Relaxed point defects in Tm3Ni6Cu2 (Im-3m)

Each is one defect in a periodic cell, named by the atoms that it adds and removes. Nearby atoms may have rearranged, and its site needn't be the most stable one. Unless it was free, the lattice is the bulk crystal's, which may come from another functional.

One interstitial C atom (CCu4Ni12Tm6), relaxed in r2SCAN with the lattice free:
23
Lattice="4.3159 4.3159 -4.3159 4.3159 4.3159 4.3159 4.3159 -4.3159 4.3159" pbc="T T T"
Tm 4.316 4.315 -1.878
Ni 2.921 2.92 -0.008
Ni 5.711 2.92 -0.008
Ni 5.711 5.71 -0.008
Ni 4.316 1.394 1.387
Ni 7.237 4.315 1.387
Tm 4.316 4.315 1.863
Cu 2.158 2.157 2.15
Cu 6.474 2.157 2.15
Cu 6.474 6.473 2.15
Ni 2.921 -0.001 2.913
Ni 5.711 -0.001 2.913
Ni 8.632 2.92 2.913
Ni 8.632 5.71 2.913
Tm 4.316 -1.871 4.308
Ni 7.237 1.394 4.308
Tm 4.316 1.87 4.308
C 4.316 4.315 4.308
Tm 6.761 4.315 4.308
Tm 10.502 4.315 4.308
Ni 5.711 -0.001 5.703
Ni 8.632 2.92 5.703
Cu 6.474 2.157 6.466
